Relaxed surfaces of Ti6O11 (P-1)

Miller indices refer to the conventional cell with roughly a = 5.6 Å, b = 7.1 Å, c = 9.7 Å, alpha = 89.8°, beta = 79.8°, gamma = 71.5°. A slab's termination, or an adsorbate's site, needn't be the most stable one. Unless it was free, the lattice is the bulk crystal's, which may come from another functional.

A (103) slab with H added as an adsorbate (1 H, 66 O and 36 Ti atoms, net moment 1 μB), relaxed in r2SCAN+U with the first 32 atoms held:
103
Lattice="7.1359 0 0 1.8422 17.0057 0 0 0 23.6814" pbc="T T F"
O 4.255 16.32 6.2
O 3.612 2.036 6.344
O 3.815 11.971 6.373
O 4.721 4.738 6.54
O 5.761 7.496 6.763
O 6.507 10.28 6.785
O 7.857 12.997 6.868
Ti 5.744 12.045 6.974
O 5.498 14.08 7.013
O 1.886 15.646 7.248
Ti 3.114 0.586 7.309
O 6.764 16.694 7.261
Ti 2.349 12.128 7.363
Ti 3.822 15.038 7.413
O 1.223 1.405 7.529
O 6.085 2.384 7.457
Ti 4.26 3.248 7.53
Ti 7.255 14.747 7.461
O 7.247 5.083 7.563
Ti 6.628 0.469 7.722
Ti 5.486 5.898 7.675
O 2.376 4.084 7.819
Ti 6.456 8.805 7.787
Ti 0.636 3.174 7.95
O 1.107 7.744 7.89
Ti 2.832 8.744 8.08
Ti 1.812 5.881 8.165
O 3.529 6.787 8.184
O 2.113 10.505 8.171
O 3.047 13.417 8.471
O 4.74 9.294 8.693
O 4.364 16.116 8.699
O 3.758 1.793 8.906
O 5.847 11.905 8.935
O 4.929 4.485 9.059
O 7.194 14.643 9.229
O 6.032 7.107 9.365
O 6.586 0.402 9.499
O 0.471 3.107 9.738
O 7.156 9.59 9.75
O 1.449 5.888 9.91
Ti 4.337 7.673 10.044
O 2.478 8.591 10.048
Ti 5.301 10.589 10.139
Ti 7.744 7.725 10.328
O 8.377 12.277 10.259
Ti 1.731 10.459 10.401
O 3.541 11.215 10.364
Ti 6.555 13.106 10.415
Ti 3.018 13.223 10.554
O 4.782 13.874 10.551
O 2.458 15.004 10.637
Ti 3.658 1.545 10.747
Ti 4.31 15.869 10.728
O 1.937 0.823 10.822
Ti 7.846 15.863 10.767
Ti 4.8 4.313 10.89
O 6.135 16.79 10.921
Ti 7.249 1.557 11.019
O 2.925 3.44 11.165
Ti 1.098 4.371 11.189
O 3.951 6.148 11.303
O 4.951 8.962 11.428
O 5.376 2.464 11.499
O 6.035 11.57 11.638
O 6.515 4.905 11.865
O 7.173 14.346 11.955
O 7.595 7.534 12.146
O 1.63 10.234 12.24
O 6.806 0.043 12.305
O 2.903 12.879 12.448
O 0.71 2.761 12.575
O 4.316 15.647 12.7
O 1.855 5.27 13.018
Ti 3.57 6.172 13.048
O 3.332 1.493 13.063
Ti 2.592 3.289 13.138
Ti 4.776 8.882 13.225
Ti 6.093 3.192 13.414
O 4.267 4.272 13.351
O 3.023 7.954 13.364
Ti 7.027 6.104 13.542
Ti 5.94 11.547 13.49
O 5.285 6.937 13.64
O 4.131 10.61 13.641
Ti 1.108 8.747 13.682
Ti 2.3 11.396 13.745
Ti 7.141 14.226 13.733
O 6.454 9.572 13.779
Ti 3.532 14.084 13.824
Ti 4.928 16.916 13.849
O 7.714 12.4 13.971
O 5.39 13.483 14.085
Ti 8.618 16.934 14.084
O 1.749 14.959 14.23
O 6.634 16.14 14.322
O 6.092 1.679 14.403
O 6.745 4.515 14.458
O 1.463 0.08 14.715
O 7.824 7.267 14.675
O 1.775 10.015 14.799
O 2.997 12.607 15.149
H 2.377 12.826 15.849

A (103) slab (66 O and 36 Ti atoms), relaxed in r2SCAN+U with the first 32 atoms held:
102
Lattice="7.1359 0 0 1.8422 17.0057 0 0 0 23.6814" pbc="T T F"
O 4.255 16.32 6.2
O 3.612 2.036 6.344
O 3.815 11.971 6.373
O 4.721 4.738 6.54
O 5.761 7.496 6.763
O 6.507 10.28 6.785
O 7.857 12.997 6.868
Ti 5.744 12.045 6.974
O 5.498 14.08 7.013
O 1.886 15.646 7.248
Ti 3.114 0.586 7.309
O 6.764 16.694 7.261
Ti 2.349 12.128 7.363
Ti 3.822 15.038 7.413
O 1.223 1.405 7.529
O 6.085 2.384 7.457
Ti 4.26 3.248 7.53
Ti 7.255 14.747 7.461
O 7.247 5.083 7.563
Ti 6.628 0.469 7.722
Ti 5.486 5.898 7.675
O 2.376 4.084 7.819
Ti 6.456 8.805 7.787
Ti 0.636 3.174 7.95
O 1.107 7.744 7.89
Ti 2.832 8.744 8.08
Ti 1.812 5.881 8.165
O 3.529 6.787 8.184
O 2.113 10.505 8.171
O 3.047 13.417 8.471
O 4.74 9.294 8.693
O 4.364 16.116 8.699
O 3.759 1.789 8.905
O 5.842 11.905 8.933
O 4.929 4.484 9.058
O 7.199 14.64 9.227
O 6.031 7.108 9.364
O 6.584 0.398 9.497
O 0.474 3.109 9.737
O 7.156 9.592 9.766
O 1.45 5.888 9.91
Ti 4.337 7.672 10.047
O 2.477 8.594 10.053
Ti 5.308 10.58 10.142
Ti 7.742 7.725 10.334
O 8.386 12.281 10.268
O 3.544 11.222 10.37
Ti 6.563 13.099 10.414
Ti 1.741 10.449 10.457
Ti 3.022 13.227 10.467
O 4.781 13.873 10.551
O 2.454 14.991 10.635
Ti 3.663 1.544 10.748
Ti 4.302 15.867 10.748
O 1.939 0.817 10.812
Ti 7.84 15.868 10.766
Ti 4.798 4.307 10.89
O 6.124 16.779 10.922
Ti 7.253 1.561 11.014
O 2.926 3.429 11.166
Ti 1.1 4.375 11.195
O 3.952 6.143 11.306
O 4.947 8.963 11.427
O 5.378 2.458 11.492
O 6.038 11.567 11.632
O 6.514 4.898 11.863
O 7.171 14.346 11.943
O 7.598 7.53 12.152
O 6.805 0.057 12.286
O 1.645 10.237 12.27
O 2.93 12.894 12.443
O 0.719 2.759 12.576
O 4.28 15.621 12.743
O 1.858 5.26 13.017
O 3.337 1.46 13.054
Ti 2.598 3.27 13.144
Ti 3.568 6.166 13.051
Ti 4.78 8.878 13.231
O 4.268 4.251 13.348
Ti 6.096 3.191 13.413
O 3.023 7.941 13.368
Ti 7.027 6.103 13.547
Ti 5.927 11.528 13.486
O 5.285 6.92 13.645
Ti 1.118 8.744 13.698
O 4.132 10.578 13.662
Ti 7.14 14.218 13.72
O 6.465 9.562 13.775
Ti 3.475 13.969 13.767
Ti 2.296 11.411 13.885
O 7.691 12.392 13.949
Ti 4.923 16.902 13.869
O 5.373 13.488 14.002
O 1.785 14.969 14.131
Ti 8.628 16.936 14.07
O 6.647 16.121 14.32
O 6.083 1.675 14.391
O 6.747 4.508 14.458
O 1.456 0.12 14.713
O 7.827 7.259 14.68
O 1.774 9.99 14.86
O 3.024 12.715 14.971
